Relaxed structures from a DFT study of an O vacancy near the interface of amorphous HfO2 on amorphous Al2O3

They can include metastable forms and reference structures, such as a clean host or a free molecule. Learned potentials proposed many of the starting structures, and made any amorphous part.

A periodic cell (Al52Hf40O158), relaxed in r2SCAN:
250
Lattice="11 0 0 0 11 0 0 0 23.3476" pbc="T T T"
Al 3.325 7.17 0.036
O 0.786 4.517 0.138
Hf 0.082 6.546 0.269
Hf 1.228 9.522 0.342
Hf 4.709 2.264 0.423
O 2.443 0.183 0.527
O 9.707 3.052 0.512
O 3.753 5.466 0.548
O 7.071 7.256 0.673
Hf 8.217 1.797 0.819
Hf 4.532 9.978 1.005
Hf 8.065 8.924 1.098
O 1.759 7.621 1.176
O 10.028 8.182 1.158
O 4.44 7.834 1.335
O 8.622 10.937 1.487
O 7.573 5.002 1.56
O 1.009 1.931 1.679
Hf 5.444 5.8 1.767
O 6.325 9.82 1.835
O 5.115 3.74 1.932
O 4.436 1.13 2.014
O 10.259 5.639 2.019
Hf 0.106 3.761 2.151
O 0.847 9.883 2.33
O 7.123 1.748 2.64
O 3.413 9.918 2.664
Hf 2.363 0.723 2.758
O 1.685 4.384 3.045
Hf 2.934 7.956 3.082
Hf 10.684 8.328 3.138
O 8.453 9.012 3.18
Hf 8.463 5.252 3.317
O 3.947 6.252 3.316
Hf 7.401 10.87 3.39
O 9.575 3.465 3.524
O 6.62 6.433 3.48
Hf 5.312 2.617 3.639
O 1.201 7.172 3.7
O 3.494 1.82 4.129
O 9.446 6.947 4.176
O 7.106 3.952 4.322
O 1.273 0.845 4.441
O 8.984 0.531 4.495
O 4.527 4.195 4.606
Hf 2.638 5.134 4.594
Hf 7.479 7.903 4.731
O 6.376 9.73 4.753
Hf 8.406 2.491 5.027
O 3.235 8.479 4.974
O 10.794 9.137 4.976
O 6.46 1.539 5.143
Hf 10.784 0.087 5.481
O 1.907 3.501 5.563
Hf 5.74 5.527 5.61
O 7.768 6.023 5.737
O 5.765 7.551 5.859
O 1.367 6.042 6.05
Hf 4.655 9.258 6.03
O 4.177 0.236 6.069
Hf 2.637 1.618 6.088
O 10.083 5.08 6.115
Hf 10.556 7.171 6.078
O 10.3 2.066 6.17
O 8.595 8.583 6.218
O 3.845 5.79 6.509
O 1.427 0.008 6.832
O 8.12 3.164 6.882
O 4.326 2.789 6.965
Hf 0.656 4.132 7.012
Hf 5.655 1.224 7.162
O 0.94 8.19 7.321
O 9.91 10.606 7.405
O 7.735 0.813 7.492
O 6.297 4.988 7.503
Hf 8.439 5.097 7.469
Hf 7.927 9.823 7.563
Hf 2.585 6.926 7.658
O 5.884 10.108 7.684
O 1.601 2.426 7.825
O 9.611 6.911 7.849
O 3.709 8.679 7.851
Hf 9.433 1.787 8.058
O 10.072 3.801 8.403
O 1.488 5.346 8.427
Hf 0.654 9.918 8.355
Hf 4.848 4.044 8.555
O 3.856 0.786 8.655
O 5.983 2.37 8.88
O 4.09 5.903 9.288
O 10.996 0.811 9.359
O 8.378 9.226 9.356
Hf 4.27 9.933 9.423
O 8.375 5.473 9.526
Hf 2.196 1.657 9.6
O 3.18 3.514 9.68
O 2.122 10.327 9.749
Hf 9.431 7.324 9.851
O 10.991 8.668 9.911
O 8.862 2.175 9.974
O 2.247 7.311 9.98
O 5.768 8.457 10.015
Hf 2.175 5.224 10.314
O 5.848 10.954 10.4
O 0.783 3.751 10.52
Hf 9.581 4.043 10.494
O 5.597 4 10.732
Hf 5.564 1.908 10.826
Hf 4.498 7.146 10.862
O 10.536 6.037 10.991
Hf 7.23 9.597 11.048
O 3.693 1.486 11.229
Hf 10.168 0.838 11.27
O 3.635 8.969 11.279
Hf 1.514 8.891 11.357
O 8.371 7.867 11.482
O 1.266 1.423 11.584
O 8.225 0.267 11.733
O 8.223 4.409 12.007
Al 6.504 4.774 11.971
O 6.127 6.511 12.004
O 10.156 2.69 12.11
O 3.222 5.96 12.065
O 10.951 10.107 12.083
Al 0.868 3.147 12.19
Al 2.723 1.183 12.711
O 6.431 2.051 12.658
Al 10.738 6.259 12.757
O 1.106 7.45 12.839
O 0.647 4.753 13.035
Al 7.474 7.331 12.956
O 6.834 9.102 12.999
O 2.102 10.42 13.204
Al 8.073 1.303 13.292
O 2.256 2.908 13.327
O 9.043 6.299 13.523
O 4.232 0.604 13.61
O 9.77 0.707 13.657
Al 2.715 6.639 13.675
O 6.51 4.584 13.766
Al 0.297 10.655 13.843
Al 8.31 4.518 13.915
Al 5.593 1.528 14.156
O 3.508 8.193 14.167
O 8.57 2.786 14.264
Al 3.546 10.019 14.264
O 6.984 0.46 14.517
Al 1.484 4.062 14.608
O 4.293 5.905 14.632
O 6.76 7.324 14.726
Al 6.818 9.691 14.678
O 0.856 1.214 14.793
Al 10.186 2.091 14.832
Al 5.328 4.569 15.028
O 1.784 5.832 15.041
Al 4.94 7.547 15.156
O 10.789 9.663 15.198
O 5.15 2.779 15.345
O 10.794 3.781 15.254
O 5.155 9.537 15.349
O 8.332 5.166 15.743
O 8.166 9.194 15.721
O 3.061 10.883 15.759
Al 8.214 7.251 15.873
Al 2.115 1.378 16.018
O 2.331 3.228 15.985
O 9.98 7.055 16.112
O 9.713 1.263 16.314
Al 10.064 4.982 16.393
Al 9.21 10.511 16.429
Al 10.945 8.495 16.475
O 5.763 4.81 16.779
Al 1.783 6.189 16.763
O 4.841 7.353 16.919
Al 4.292 10.359 16.978
O 1.533 7.908 17.129
Al 5.387 2.635 17.186
O 5.207 0.881 17.45
Al 7.536 4.658 17.362
Al 8.67 1.973 17.539
O 7.113 2.851 17.465
O 0.38 5.443 17.462
O 7.529 6.946 17.502
O 7.978 0.238 17.577
O 10.268 9.721 17.644
O 2.402 1.556 17.73
O 9.333 3.884 17.679
O 3.001 5.351 17.681
Al 2.525 3.404 17.791
Al 4.682 5.803 17.813
O 5.563 9.569 18.03
Al 6.135 7.941 18.194
O 2.934 10.075 18.165
O 4.253 3.313 18.407
Al 6.491 10.998 18.391
Al 2.132 8.636 18.662
O 1.195 3.613 18.992
O 7.775 5.055 19.123
Al 2.681 0.525 19.249
O 9.182 1.963 19.231
Al 0.216 5.124 19.223
O 5.431 6.602 19.229
Al 10.683 10.398 19.237
Al 8.145 6.785 19.39
O 7.463 8.503 19.422
O 0.856 0.646 19.596
Al 8.837 3.715 19.628
O 9.871 6.768 19.593
O 0.701 9.006 19.641
O 3.135 7.944 19.909
O 1.25 6.335 19.959
O 6.664 0.539 20.076
Al 1.064 2.328 20.216
O 2.811 2.029 20.253
Al 4.088 3.285 20.302
O 5.531 4.353 20.424
O 9.405 10.64 20.397
O 10.285 4.237 20.53
Al 0.106 7.601 20.505
O 3.789 10.655 20.516
Al 8.28 1.215 20.582
Al 2.805 6.343 20.807
O 7.934 3.009 20.998
Al 5.755 6 21.024
O 3.052 4.566 21.101
Al 4.019 8.911 21.136
O 7.369 6.841 21.201
Al 7.242 8.63 21.175
Al 5.272 0.338 21.271
O 5.057 2.218 21.464
O 5.703 9.385 21.493
Al 6.418 3.466 21.716
O 4.37 6.974 21.724
O 0.506 2.435 21.909
Al 9.559 10.525 22.146
O 0.111 8.14 22.192
O 8.489 0.906 22.337
Al 10.383 3.871 22.371
O 1.967 6.369 22.419
O 8.382 9.216 22.425
O 6.32 5.067 22.603
O 9.485 5.545 22.72
O 3.15 8.974 22.772
Al 2.546 4.572 22.882
O 0.093 10.946 22.869
O 5.18 0.354 23.046
O 2.84 2.814 23.237
Al 1.376 1.576 23.284
O 6.656 2.65 23.339
Al 7.79 5.801 23.257

A periodic cell (Al104Hf80O315, charge +2), relaxed in HSE06:
499
Lattice="11 11 0 -11 11 0 0 0 23.3476" pbc="T T T"
Al 3.341 18.116 0.025
O 0.796 4.505 0.102
O 0.766 15.485 0.161
Al -3.043 16.792 0.238
Hf 0.09 6.54 0.257
Hf 1.199 9.483 0.338
Hf 0.112 17.532 0.265
Hf 1.204 20.477 0.321
O 3.816 5.366 0.432
O -8.61 11.165 0.43
Hf 4.718 13.336 0.442
O -1.303 3.065 0.531
O 2.412 11.151 0.525
Hf -6.418 13.466 0.525
O -1.37 14.059 0.536
O 3.785 16.401 0.502
O -3.813 7.245 0.57
Hf -6.476 10.13 0.723
Hf -2.854 12.797 0.843
Hf 8.174 12.845 0.789
O 7.215 7.264 0.852
Hf 4.549 9.993 0.929
O 1.786 7.552 1.117
Hf -2.933 8.935 1.07
Hf 8.124 8.993 1.091
O -0.889 19.255 1.146
O -0.915 8.219 1.152
O 1.775 18.581 1.164
O -6.519 7.761 1.296
O 4.461 7.794 1.276
O 8.642 11.005 1.428
O -3.497 4.959 1.545
O -2.334 11.003 1.534
O 1.056 1.95 1.609
O -4.671 9.952 1.582
O 1.01 12.937 1.691
O -3.472 15.921 1.719
O 6.347 9.868 1.76
Hf -5.639 5.831 1.864
Hf 5.405 5.859 1.864
O -6.65 12.155 1.894
O -0.772 5.622 1.974
O 4.395 12.177 1.988
O -5.918 14.794 2.033
O 5.099 14.757 1.954
O -0.787 16.657 2.016
Hf 0.116 3.753 2.159
Hf 0.073 14.765 2.168
O 0.929 20.862 2.349
O 0.946 9.783 2.361
O -7.524 9.924 2.412
O 3.484 9.928 2.604
O -3.991 12.743 2.608
O 7.051 12.756 2.562
Hf -8.66 11.668 2.7
Hf 2.379 11.714 2.752
Hf 2.899 8.008 3.037
Hf 2.974 19.02 2.989
O 1.667 4.399 3.053
O -2.61 9.001 3.132
O 1.629 15.412 3.064
Hf -0.331 8.302 3.155
O 8.455 9.066 3.166
Hf -0.27 19.306 3.152
Hf -2.562 5.245 3.294
O 3.896 6.279 3.273
O 3.932 17.281 3.326
Hf -3.608 10.88 3.36
Hf 7.384 10.908 3.38
O -1.422 3.485 3.524
O -4.369 6.446 3.463
Hf -2.553 16.246 3.478
O -4.432 17.442 3.546
O -1.446 14.477 3.579
O 1.198 7.164 3.675
Hf 5.298 13.636 3.664
Hf -5.686 13.654 3.741
O 1.266 18.188 3.692
O -7.483 12.781 4.096
O 3.493 12.819 4.137
O -1.583 6.935 4.171
O -1.549 17.984 4.187
O -3.88 3.957 4.313
O 1.275 11.831 4.438
O -9.736 11.863 4.404
O -3.911 14.934 4.404
O -2.044 11.529 4.488
O 8.983 11.576 4.457
Hf 2.606 5.185 4.61
O 4.518 15.232 4.609
O -6.494 15.252 4.637
Hf 2.598 16.192 4.603
Hf -3.549 7.913 4.728
Hf 7.475 7.955 4.723
O -4.666 9.73 4.662
O 6.354 9.748 4.705
O -7.739 8.683 4.824
O 3.249 8.526 4.912
O -0.236 9.132 4.969
O -0.205 20.148 4.967
O 6.479 12.54 5.11
Hf -2.594 13.468 5.094
Hf 8.411 13.512 5.051
O -4.533 12.537 5.171
Hf -0.217 11.085 5.487
Hf 10.78 11.104 5.464
O 1.914 3.529 5.566
O 1.921 14.532 5.58
Hf -5.278 16.581 5.643
Hf -5.3 5.551 5.66
O -3.221 17.027 5.704
O -3.274 6.051 5.774
O -5.26 7.582 5.829
O 5.804 7.606 5.902
Hf -6.354 9.298 6.002
Hf 4.638 9.274 6.027
O 1.316 6.056 6.054
Hf -0.499 7.177 6.109
O -6.821 11.277 6.105
O 4.182 11.257 6.086
Hf -8.369 12.631 6.063
Hf 2.634 12.633 6.094
O -0.937 16.093 6.138
O 1.319 17.065 6.058
Hf -0.479 18.199 6.109
O -0.711 2.075 6.176
O -0.951 5.092 6.154
O -2.437 8.617 6.204
O 8.583 8.611 6.216
O -0.722 13.045 6.176
O 3.795 16.911 6.437
O 3.812 5.904 6.455
O -9.588 11.029 6.804
O 1.414 11.012 6.83
O -2.899 3.165 6.906
O -2.877 14.164 6.936
Hf 0.641 4.123 7.02
O -6.643 13.816 6.991
O 4.354 13.797 7.007
Hf 0.655 15.14 7.024
Hf -5.346 12.235 7.213
Hf 5.653 12.222 7.192
O 0.897 8.196 7.329
O 0.916 19.212 7.324
O -1.087 10.603 7.415
O 9.903 10.616 7.395
O -4.744 4.991 7.527
Hf -2.589 5.102 7.491
O -3.255 11.813 7.523
O 7.731 11.805 7.494
O -4.707 16.029 7.513
Hf -2.563 16.104 7.49
Hf -3.064 9.826 7.595
Hf 7.926 9.823 7.593
Hf 2.539 6.95 7.666
O -5.103 10.11 7.668
O 5.884 10.105 7.683
Hf 2.547 17.96 7.672
O 1.615 2.421 7.819
O -7.305 8.701 7.815
O 3.682 8.696 7.835
O 1.599 13.42 7.829
O -1.448 6.938 7.869
O -1.428 17.938 7.864
Hf -1.574 1.787 8.076
Hf -1.555 12.788 8.095
O -0.936 3.793 8.42
O 1.503 5.325 8.411
Hf 0.651 9.93 8.372
O -0.914 14.802 8.416
O 1.506 16.337 8.415
Hf 0.65 20.953 8.356
Hf -6.114 15.044 8.606
O -7.1 11.798 8.692
O 3.866 11.766 8.676
Hf 4.888 15.002 8.652
O 6.002 13.322 8.94
O -4.991 13.376 8.922
O 4.107 5.896 9.311
O 4.128 16.879 9.314
O -0.013 0.805 9.362
O -2.619 9.228 9.389
O 8.38 9.235 9.39
Hf -6.716 9.924 9.413
Hf 4.268 9.908 9.434
O 0.007 11.8 9.376
O -2.63 5.465 9.542
O -2.601 16.473 9.539
Hf 2.219 12.648 9.613
Hf -8.782 12.664 9.608
O 3.2 3.516 9.678
O -8.87 10.347 9.731
O 3.175 14.502 9.678
O 2.125 10.316 9.765
Hf -1.589 7.323 9.88
O 2.223 7.299 9.943
O -0.019 8.675 9.929
Hf -1.566 18.331 9.876
O 2.256 18.307 9.93
O 0 19.687 9.909
O -2.135 2.16 9.988
O 5.766 8.444 10.028
O -5.219 8.46 10.019
O -2.105 13.176 10
Hf 2.189 5.223 10.3
Hf 2.203 16.227 10.299
O 5.836 10.912 10.441
O -5.149 10.951 10.428
O 0.793 3.764 10.536
Hf -1.429 4.035 10.513
Hf -1.383 15.05 10.519
O 0.797 14.795 10.578
O -5.365 15.007 10.762
O 5.595 14.95 10.79
Hf -6.477 7.146 10.867
Hf 4.522 7.124 10.887
Hf -5.431 12.904 10.856
Hf 5.603 12.858 10.89
O -0.493 6.026 11.011
O -0.459 17.056 11.014
Hf -3.761 9.608 11.079
Hf 7.234 9.575 11.087
O -7.373 8.965 11.232
O -7.312 12.517 11.246
Hf -0.823 0.826 11.289
O 3.619 8.932 11.283
Hf -0.805 11.842 11.301
O 3.713 12.491 11.25
Hf 1.517 19.893 11.347
Hf 1.5 8.875 11.357
O -2.633 7.863 11.515
O -2.628 18.851 11.504
O 1.268 1.42 11.574
O 1.288 12.441 11.586
O -2.749 11.268 11.77
O 8.23 11.252 11.763
O -2.801 4.385 12.029
Al -4.523 4.739 12.042
O -4.874 6.481 12.026
O 6.146 6.51 12.023
O -2.706 15.453 12.036
Al -4.425 15.778 11.981
O 3.216 16.95 12.02
O -0.846 2.683 12.107
O 3.197 5.965 12.051
O -0.021 10.116 12.127
O -0.828 13.694 12.117
O -0.03 21.1 12.111
Al 0.861 3.138 12.192
Al 0.875 14.163 12.239
Al -8.277 12.18 12.72
Al 2.74 12.195 12.729
O 6.459 13.024 12.718
O -4.537 13.085 12.666
Al -0.277 6.238 12.768
O 1.086 7.433 12.84
Al -0.246 17.27 12.772
O 1.123 18.447 12.824
Al -3.535 7.312 12.979
O -4.19 9.08 13.002
O 6.875 9.079 13.046
Al -3.506 18.317 12.997
O 0.624 4.733 13.06
O 0.637 15.764 13.114
O -8.893 10.444 13.232
O 2.216 2.88 13.349
O 2.106 10.47 13.267
Al -2.889 12.348 13.31
Al 8.093 12.272 13.335
O 2.229 13.886 13.382
O -1.959 6.261 13.551
O -6.745 11.606 13.59
O 4.258 11.602 13.63
O -1.919 17.339 13.581
Al 2.735 17.619 13.628
Al 2.694 6.635 13.665
O -1.196 11.748 13.695
O 9.802 11.709 13.671
O -4.482 4.533 13.835
O -4.4 15.649 13.776
Al -2.687 4.494 13.918
Al 0.308 10.685 13.892
Al 0.312 21.644 13.885
O -7.451 8.197 14.016
Al -2.617 15.56 13.971
Al -5.396 12.535 14.146
O 3.473 8.187 14.182
Al 5.626 12.493 14.206
O -2.412 2.77 14.299
Al -7.429 10.024 14.264
Al 3.558 10.017 14.286
O -2.387 13.827 14.283
O -3.993 11.491 14.506
O 4.354 16.854 14.523
Al 1.455 4.048 14.609
O 4.287 5.893 14.57
Al -4.196 9.732 14.649
O 7.007 11.415 14.562
O -4.266 7.3 14.743
Al 6.825 9.641 14.734
Al 1.495 15.107 14.679
O 6.771 7.328 14.786
O 0.844 1.193 14.887
Al -0.808 2.071 14.874
O 0.82 12.209 14.929
Al -0.813 13.132 14.927
O 1.759 5.828 15.043
Al -6.114 7.521 15.043
Al -5.63 15.601 14.969
Al 5.34 15.559 15.125
O 1.931 16.858 15.066
Al 4.907 7.523 15.162
O -0.238 9.678 15.242
O -0.23 20.638 15.234
O -0.224 3.778 15.298
O -5.836 9.544 15.317
O -5.835 13.834 15.267
O 5.149 9.47 15.364
O 5.228 13.719 15.449
O -0.186 14.82 15.368
O -2.812 9.213 15.615
O -7.922 10.893 15.749
O -2.692 5.165 15.804
O 8.152 9.181 15.835
O 3.101 10.89 15.777
O -2.569 16.212 15.821
Al -2.858 7.349 15.916
Al -2.774 18.26 15.935
O 2.317 3.216 15.972
Al 2.169 12.388 16.026
O 2.403 14.222 15.975
Al -8.843 12.367 16.053
O -1.1 7.062 16.196
O -1.009 18.097 16.245
O 9.68 12.222 16.336
O -1.418 12.26 16.349
Al -0.981 4.982 16.406
Al -1.755 10.475 16.358
Al -0.104 8.492 16.514
Al 9.276 10.457 16.492
Al -0.759 16.198 16.457
Al 0.055 19.487 16.53
Al 1.703 6.202 16.745
O -6.681 7.371 16.71
O -5.188 15.823 16.701
Al 2.271 17.292 16.797
O 4.722 7.179 16.906
O 5.816 15.841 16.869
Al 4.257 10.328 17.031
Al -6.631 10.459 16.968
Al -5.519 13.64 17.082
O 1.463 7.896 17.163
Al 5.465 13.342 17.23
O 1.636 18.957 17.155
Al -3.464 4.514 17.3
O -5.781 11.956 17.3
O -3.772 13.97 17.341
O 0.746 16.518 17.341
Al -3.434 15.803 17.394
O 0.33 5.396 17.491
O -3.674 7.33 17.507
O 5.361 11.653 17.52
O -3.074 11.035 17.598
Al -2.594 12.713 17.55
Al 8.723 12.885 17.625
O 7.147 13.751 17.58
O -3.55 17.909 17.575
Al 2.504 3.433 17.733
O -1.689 3.793 17.69
O 2.851 5.321 17.684
O -0.76 9.725 17.661
O 2.535 12.564 17.724
O -0.594 20.749 17.686
Al 4.583 5.561 17.765
Al -5.406 7.74 17.841
O 8.095 11.165 17.777
O -8.515 12.628 17.784
Al 2.554 14.411 17.754
O 3.186 16.202 17.88
O 5.368 9.379 18.05
O -5.509 9.473 18.045
O -1.371 15.477 18.018
O -8.03 10.157 18.138
Al 5.9 7.756 18.176
O 2.83 10.087 18.164
O -6.671 14.568 18.303
O 4.364 14.178 18.411
Al 4.876 16.028 18.422
Al 6.657 10.509 18.542
Al 2.056 8.653 18.683
Al -4.155 10.339 18.746
Al 2.212 19.705 18.665
O -3.23 5.223 18.948
O 1.213 14.535 18.919
Al 0.229 16.023 19.006
O 1.259 3.497 19.062
O -5.631 6.606 19.148
Al 0.365 5.055 19.221
O 5.275 6.362 19.221
Al -0.349 10.438 19.235
Al 2.627 11.536 19.237
O -2.035 13.085 19.151
O -3.365 16.046 19.232
O -1.464 1.979 19.315
Al -2.996 7.08 19.253
O 7.299 8.791 19.309
Al -8.219 11.555 19.265
Al -0.191 21.39 19.286
Al -2.925 17.85 19.372
Al -2.202 3.882 19.517
O 0.801 11.712 19.51
O -1.289 6.976 19.581
O -3.409 8.967 19.567
Al -2.098 14.836 19.629
O -1.273 18.069 19.626
O 0.661 9.062 19.695
O -10.029 11.712 19.66
O 0.807 20.024 19.707
O 1.182 6.394 19.942
O 3.113 7.978 19.896
O 3.111 18.819 19.868
Al 0.279 2.321 20.023
O 1.107 17.253 19.968
O 6.715 11.403 20.133
O -4.406 11.538 20.128
Al -6.892 14.421 20.105
O -7.079 12.71 20.236
Al 0.988 13.363 20.227
O 5.373 15.452 20.198
O 2.729 12.994 20.3
Al 3.971 14.21 20.341
O -0.707 4.213 20.442
O 9.485 10.672 20.395
O -1.575 10.853 20.413
Al -0.003 7.64 20.49
O -7.429 10.39 20.534
O 3.78 10.678 20.488
Al 8.305 12.195 20.504
O -0.601 15.194 20.536
Al 0.089 18.612 20.491
Al -2.781 12.301 20.608
O 7.792 13.973 20.641
Al 2.795 6.388 20.739
O -5.476 15.107 20.801
Al 2.69 17.268 20.754
O 3.016 4.583 20.904
Al -5.251 6.09 20.942
Al 5.765 5.994 21.032
O -3.755 7.035 20.967
Al -6.023 11.346 21.032
O -3.788 18.033 20.962
Al 7.185 8.783 21.103
Al 3.969 8.957 21.126
O -2.843 14.105 21.143
O 2.996 15.515 21.102
Al -7.041 8.763 21.155
Al -3.817 8.761 21.266
Al 5.262 11.352 21.252
O 5.074 13.258 21.356
O 5.628 9.413 21.58
Al 6.407 14.466 21.555
O -6.66 6.938 21.7
O 4.359 6.939 21.687
O -5.411 9.413 21.657
O 0.384 2.417 21.826
O 0.473 13.387 21.945
Al -4.231 14.706 21.922
O 0.113 8.089 22.194
Al -1.47 10.632 22.154
Al 9.536 10.597 22.153
O 0.15 19.116 22.202
O -4.516 5.074 22.306
O 8.535 12.039 22.265
Al -0.605 3.873 22.413
O 1.985 6.322 22.358
O -2.59 9.29 22.428
O 8.335 9.303 22.387
O -2.619 11.936 22.373
Al -0.643 14.838 22.366
O 1.964 17.32 22.419
O -4.402 16.282 22.606
O -1.52 5.494 22.67
O -1.504 16.546 22.738
Al 2.529 4.573 22.752
O -7.881 8.914 22.79
O 3.121 8.951 22.75
O -6.09 11.706 22.756
O 0.065 10.925 22.902
O -10.926 10.955 22.878
Al 2.515 15.541 22.887
O 2.801 2.804 23.018
O 5.147 11.446 23.019
Al 1.3 1.524 23.193
O 6.655 13.72 23.212
O 2.845 13.787 23.219
Al -3.19 5.707 23.297
Al 3.345 7.119 23.335
Al 1.371 12.556 23.302
O -4.489 13.658 23.262
